Relaxed structures: Hf2FeN

In Hf2FeN, every Hf atom was replaced by Ti, Cr or Zr. Each began in the structure of Hf2FeN, and the atoms and the lattice relaxed within its symmetry.

Hf2FeN (P63/mmc), spin-polarized, relaxed in PBEsol (VASP) (doubtful):
{"group": "P6_3/mmc", "cell": {"a": 3.118, "c": 13.086}, "sites": [["Fe", "2c", "1/3", "2/3", 0.25], ["Hf", "4f", "1/3", "2/3", 0.6034], ["N", "2a", 0, 0, 0]]}

Hf2FeN (P63/mmc), spin-polarized, relaxed in LDA (our DFT code):
{"group": "P6_3/mmc", "cell": {"a": 3.096, "c": 12.934}, "sites": [["Fe", "2c", "1/3", "2/3", 0.25], ["Hf", "4f", "1/3", "2/3", 0.6042], ["N", "2a", 0, 0, 0]]}

Hf2FeN (P63/mmc), spin-polarized, relaxed in TM (VASP):
{"group": "P6_3/mmc", "cell": {"a": 3.128, "c": 13.233}, "sites": [["Fe", "2c", "1/3", "2/3", 0.25], ["Hf", "4f", "1/3", "2/3", 0.6028], ["N", "2a", 0, 0, 0]]}

Ti2FeN (P63/mmc), spin-polarized, relaxed in LDA (our DFT code) (doubtful):
{"group": "P6_3/mmc", "cell": {"a": 2.867, "c": 12.277}, "sites": [["Fe", "2c", "1/3", "2/3", 0.25], ["N", "2a", 0, 0, 0], ["Ti", "4f", "1/3", "2/3", 0.5998]]}

Ti2FeN (P63/mmc), spin-polarized, relaxed in TM (VASP) (doubtful):
{"group": "P6_3/mmc", "cell": {"a": 2.92, "c": 12.618}, "sites": [["Fe", "2c", "1/3", "2/3", 0.25], ["N", "2a", 0, 0, 0], ["Ti", "4f", "1/3", "2/3", 0.5991]]}

Ti2FeN (P63/mmc), spin-polarized, relaxed in r2SCAN (our DFT code) (doubtful):
{"group": "P6_3/mmc", "cell": {"a": 2.937, "c": 12.923}, "sites": [["Fe", "2c", "1/3", "2/3", 0.25], ["N", "2a", 0, 0, 0], ["Ti", "4f", "1/3", "2/3", 0.5949]]}

Cr2FeN (P63/mmc), relaxed in LDA (our DFT code):
{"group": "P6_3/mmc", "cell": {"a": 2.59, "c": 12.651}, "sites": [["Cr", "4f", "1/3", "2/3", 0.5959], ["Fe", "2c", "1/3", "2/3", 0.25], ["N", "2a", 0, 0, 0]]}

Cr2FeN (P63/mmc), relaxed in TM (VASP):
{"group": "P6_3/mmc", "cell": {"a": 2.612, "c": 12.889}, "sites": [["Cr", "4f", "1/3", "2/3", 0.5968], ["Fe", "2c", "1/3", "2/3", 0.25], ["N", "2a", 0, 0, 0]]}

Cr2FeN (P63/mmc), relaxed in r2SCAN (our DFT code):
{"group": "P6_3/mmc", "cell": {"a": 2.62, "c": 12.837}, "sites": [["Cr", "4f", "1/3", "2/3", 0.596], ["Fe", "2c", "1/3", "2/3", 0.25], ["N", "2a", 0, 0, 0]]}

Zr2FeN (P63/mmc), spin-polarized, relaxed in LDA (our DFT code):
{"group": "P6_3/mmc", "cell": {"a": 3.145, "c": 12.947}, "sites": [["Fe", "2c", "1/3", "2/3", 0.25], ["N", "2a", 0, 0, 0], ["Zr", "4f", "1/3", "2/3", 0.6037]]}

Zr2FeN (P63/mmc), spin-polarized, relaxed in TM (VASP):
{"group": "P6_3/mmc", "cell": {"a": 3.191, "c": 13.318}, "sites": [["Fe", "2c", "1/3", "2/3", 0.25], ["N", "2a", 0, 0, 0], ["Zr", "4f", "1/3", "2/3", 0.602]]}

Zr2FeN (P63/mmc), spin-polarized, relaxed in r2SCAN (our DFT code) (doubtful):
{"group": "P6_3/mmc", "cell": {"a": 3.22, "c": 13.525}, "sites": [["Fe", "2c", "1/3", "2/3", 0.25], ["N", "2a", 0, 0, 0], ["Zr", "4f", "1/3", "2/3", 0.5995]]}

Ti2FeN (P63/mmc), held on the lattice of Hf2FeN, spin-polarized, relaxed in PBEsol (VASP) (doubtful):
{"group": "P6_3/mmc", "cell": {"a": 3.118, "c": 13.086}, "sites": [["Fe", "2c", "1/3", "2/3", 0.25], ["N", "2a", 0, 0, 0], ["Ti", "4f", "1/3", "2/3", 0.5921]]}

Ti2FeN (P63/mmc), held on the lattice of Hf2FeN, spin-polarized, relaxed in LDA (our DFT code):
{"group": "P6_3/mmc", "cell": {"a": 3.096, "c": 12.934}, "sites": [["Fe", "2c", "1/3", "2/3", 0.25], ["N", "2a", 0, 0, 0], ["Ti", "4f", "1/3", "2/3", 0.5941]]}

Ti2FeN (P63/mmc), held on the lattice of Hf2FeN, spin-polarized, relaxed in TM (VASP):
{"group": "P6_3/mmc", "cell": {"a": 3.128, "c": 13.233}, "sites": [["Fe", "2c", "1/3", "2/3", 0.25], ["N", "2a", 0, 0, 0], ["Ti", "4f", "1/3", "2/3", 0.5919]]}

Ti2FeN (P63/mmc), held on the lattice of Hf2FeN, spin-polarized, relaxed in r2SCAN (our DFT code):
{"group": "P6_3/mmc", "cell": {"a": 3.158, "c": 13.437}, "sites": [["Fe", "2c", "1/3", "2/3", 0.25], ["N", "2a", 0, 0, 0], ["Ti", "4f", "1/3", "2/3", 0.5872]]}
